Relaxed crystal structures

Mg4Sn3O10 (P-1), relaxed in r2SCAN:
{"group": "P-1", "cell": {"a": 5.248, "b": 5.274, "c": 23.804, "alpha": 88.13, "beta": 94.11, "gamma": 120.15}, "sites": [["Mg", "2i", 0.3386, 0.6669, 0.0138], ["Mg", "2i", 0.3957, 0.6704, 0.1847], ["Mg", "2i", 0.0728, 0.0045, 0.2121], ["Mg", "2i", 0.1277, 0.0048, 0.3891], ["Mg", "2i", 0.8147, 0.3479, 0.4026], ["Mg", "2i", 0.1769, 0.3293, 0.501], ["Sn", "2i", 0.0293, 0.0013, 0.0879], ["Sn", "2i", 0.7048, 0.3361, 0.1103], ["Sn", "2i", 0.7621, 0.3383, 0.2843], ["Sn", "2i", 0.4396, 0.6744, 0.3095], ["Sn", "1f", 0.5, 0, 0.5], ["O", "2i", 0.3806, 0.3288, 0.0503], ["O", "2i", 0.689, 0.0368, 0.0503], ["O", "2i", 0.9821, 0.6381, 0.0503], ["O", "2i", 0.3536, 0.0089, 0.148], ["O", "2i", 0.0447, 0.3004, 0.1479], ["O", "2i", 0.7523, 0.6993, 0.1479], ["O", "2i", 0.1161, 0.6665, 0.2483], ["O", "2i", 0.423, 0.3766, 0.2482], ["O", "2i", 0.7145, 0.9736, 0.2483], ["O", "2i", 0.0879, 0.3396, 0.3455], ["O", "2i", 0.7844, 0.6421, 0.3457], ["O", "2i", 0.4821, 0.0391, 0.3455], ["O", "2i", 0.8337, 1.0261, 0.451], ["O", "2i", 0.1378, 0.6839, 0.4509], ["O", "2i", 0.4852, 0.3175, 0.4522]]}

Mg4Ti3O10 (P-1), relaxed in r2SCAN:
{"group": "P-1", "cell": {"a": 5.057, "b": 5.086, "c": 23.437, "alpha": 87.98, "beta": 94.17, "gamma": 120.18}, "sites": [["Mg", "2i", 0.3384, 0.6667, 0.0128], ["Mg", "2i", 0.3971, 0.6695, 0.1849], ["Mg", "2i", 0.0739, 0.0029, 0.2105], ["Mg", "2i", 0.1323, 0.0038, 0.3893], ["Mg", "2i", 0.8118, 0.3438, 0.4008], ["Mg", "2i", 0.1771, 0.333, 0.5005], ["Ti", "2i", 0.0289, 0.0005, 0.0854], ["Ti", "2i", 0.7066, 0.3357, 0.1122], ["Ti", "2i", 0.7625, 0.3359, 0.2814], ["Ti", "2i", 0.4421, 0.673, 0.3111], ["Ti", "1f", 0.5, 0, 0.5], ["O", "2i", 0.3687, 0.3129, 0.0513], ["O", "2i", 0.7054, 0.0396, 0.0514], ["O", "2i", 0.9797, 0.6504, 0.0514], ["O", "2i", 0.3667, 0.0235, 0.1463], ["O", "2i", 0.0299, 0.2965, 0.1462], ["O", "2i", 0.7559, 0.6858, 0.1462], ["O", "2i", 0.1044, 0.6484, 0.2488], ["O", "2i", 0.4419, 0.3775, 0.2487], ["O", "2i", 0.7143, 0.9866, 0.2487], ["O", "2i", 0.1048, 0.3543, 0.344], ["O", "2i", 0.7702, 0.64, 0.344], ["O", "2i", 0.4848, 0.0225, 0.3432], ["O", "2i", 0.8197, 0.0177, 0.4517], ["O", "2i", 0.1503, 0.6864, 0.4515], ["O", "2i", 0.4831, 0.308, 0.4521]]}

Zn4Sn3O10 (Pmn21), relaxed in r2SCAN:
{"group": "Pmn2_1", "cell": {"a": 3.186, "b": 26.921, "c": 4.725}, "sites": [["Sn", "2a", 0, 0.0446, 0.0061], ["Sn", "2a", 0, 0.8661, 0.0084], ["Sn", "2a", 0, 0.2231, 0], ["Zn", "2a", 0, 0.7037, 0.9726], ["Zn", "2a", 0, 0.3515, -0.0335], ["Zn", "2a", 0, 0.5867, -0.0352], ["Zn", "2a", 0, 0.4697, -0.0345], ["O", "2a", 0, 0.9881, 0.7112], ["O", "2a", 0, 0.9231, 0.3], ["O", "2a", 0, 0.1018, 0.2983], ["O", "2a", 0, 0.1642, 0.7223], ["O", "2a", 0, 0.8062, 0.7306], ["O", "2a", 0, 0.7495, 0.2825], ["O", "2a", 0, 0.2915, 0.2274], ["O", "2a", 0, 0.6443, 0.2204], ["O", "2a", 0, 0.4107, 0.2165], ["O", "2a", 0, 0.5284, 0.2175]]}

Be4Ge3O10 (Pmn21), relaxed in r2SCAN:
{"group": "Pmn2_1", "cell": {"a": 2.827, "b": 22.173, "c": 4.428}, "sites": [["Ge", "2a", 0, 0.0498, -0.0115], ["Ge", "2a", 0, 0.8508, -0.0148], ["Ge", "2a", 0, 0.2478, 0], ["Be", "2a", 0, 0.6857, 0.9653], ["Be", "2a", 0, 0.6217, 0.494], ["Be", "2a", 0, 0.416, 0.4872], ["Be", "2a", 0, 0.4814, 0.9897], ["O", "2a", 0, 0.9903, 0.6751], ["O", "2a", 0, 0.9097, 0.3028], ["O", "2a", 0, 0.1079, 0.308], ["O", "2a", 0, 0.1921, 0.6641], ["O", "2a", 0, 0.7977, 0.6457], ["O", "2a", 0, 0.6996, 0.338], ["O", "2a", 0, 0.2928, 0.3374], ["O", "2a", 0, 0.6139, 0.8657], ["O", "2a", 0, 0.4097, 0.8668], ["O", "2a", 0, 0.4864, 0.367]]}

Zn4Sn3O10 (P-421m), relaxed in r2SCAN:
{"group": "P-42_1m", "cell": {"a": 4.744, "c": 17.796}, "sites": [["Sn", "2c", 0, 0.5, 0.0465], ["Sn", "2c", 0, 0.5, 0.8665], ["Sn", "2c", 0, 0.5, 0.2279], ["Zn", "2c", 0, 0.5, 0.7033], ["Zn", "4d", 0, 0, 0.3807], ["Zn", "2c", 0, 0.5, 0.4938], ["O", "4e", 0.3057, 0.8057, 0.0441], ["O", "4e", 0.3047, 0.8047, 0.8635], ["O", "4e", 0.2956, 0.7956, 0.2225], ["O", "4e", 0.2856, 0.7856, 0.6764], ["O", "4e", 0.2612, 0.7612, 0.4409]]}

Zn4Sn3O10 (C2/m), relaxed in r2SCAN:
{"group": "C2/m", "cell": {"a": 27.278, "b": 3.185, "c": 4.79, "beta": 94.84}, "sites": [["Sn", "2a", 0, 0, 0], ["Sn", "4i", 0.5873, 0, 0.5368], ["Zn", "4i", 0.1614, 0, 0.0481], ["Zn", "4i", 0.7097, 0, 0.5626], ["O", "4i", 0.5286, 0, 0.2333], ["O", "4i", 0.0596, 0, 0.7551], ["O", "4i", 0.1147, 0, 0.3334], ["O", "4i", 0.6545, 0, 0.8019], ["O", "4i", 0.218, 0, 0.3233]]}

Zn4Hf3O10 (Pmn21), relaxed in r2SCAN:
{"group": "Pmn2_1", "cell": {"a": 3.206, "b": 27.195, "c": 4.744}, "sites": [["Hf", "2a", 0, 0.0452, 0.0042], ["Hf", "2a", 0, 0.8644, 0.006], ["Hf", "2a", 0, 0.2256, -0.0029], ["Zn", "2a", 0, 0.7006, 0.9728], ["Zn", "2a", 0, 0.3538, 0.9706], ["Zn", "2a", 0, 0.5856, 0.9692], ["Zn", "2a", 0, 0.4702, 0.9698], ["O", "2a", 0, 0.9883, 0.7101], ["O", "2a", 0, 0.9217, 0.2984], ["O", "2a", 0, 0.1026, 0.2975], ["O", "2a", 0, 0.1666, 0.7224], ["O", "2a", 0, 0.8045, 0.7296], ["O", "2a", 0, 0.7469, 0.2805], ["O", "2a", 0, 0.2945, 0.2289], ["O", "2a", 0, 0.6426, 0.2262], ["O", "2a", 0, 0.4121, 0.223], ["O", "2a", 0, 0.5281, 0.2239]]}

Zn4Sn3O10 (P-1), relaxed in r2SCAN:
{"group": "P-1", "cell": {"a": 5.317, "b": 5.335, "c": 23.933, "alpha": 87.53, "beta": 95.24, "gamma": 120.59}, "sites": [["Zn", "2i", 0.341, 0.6623, 0.0189], ["Zn", "2i", 0.4094, 0.6653, 0.1778], ["Zn", "2i", 0.091, -0.0066, 0.2153], ["Zn", "2i", 0.1759, 0.0111, 0.3807], ["Zn", "2i", 0.8614, 0.3615, 0.4034], ["Zn", "2i", 0.1785, 0.3085, 0.5108], ["Sn", "2i", 0.0364, -0.0027, 0.0884], ["Sn", "2i", 0.7135, 0.3304, 0.108], ["Sn", "2i", 0.7833, 0.3282, 0.2828], ["Sn", "2i", 0.464, 0.664, 0.3054], ["Sn", "1f", 0.5, 0, 0.5], ["O", "2i", 0.3827, 0.323, 0.0502], ["O", "2i", 0.6947, 0.03, 0.0506], ["O", "2i", 0.986, 0.6374, 0.0499], ["O", "2i", 0.3674, 0.0052, 0.1463], ["O", "2i", 0.0549, 0.2978, 0.1458], ["O", "2i", 0.7644, 0.6905, 0.1465], ["O", "2i", 0.1335, 0.6539, 0.2467], ["O", "2i", 0.443, 0.3649, 0.2463], ["O", "2i", 0.7353, 0.9676, 0.246], ["O", "2i", 0.1189, 0.3326, 0.3433], ["O", "2i", 0.8082, 0.6333, 0.3415], ["O", "2i", 0.5128, 0.028, 0.3414], ["O", "2i", 0.8392, 0.053, 0.4544], ["O", "2i", 0.1542, 0.7316, 0.4425], ["O", "2i", 0.5036, 0.3309, 0.4536]]}
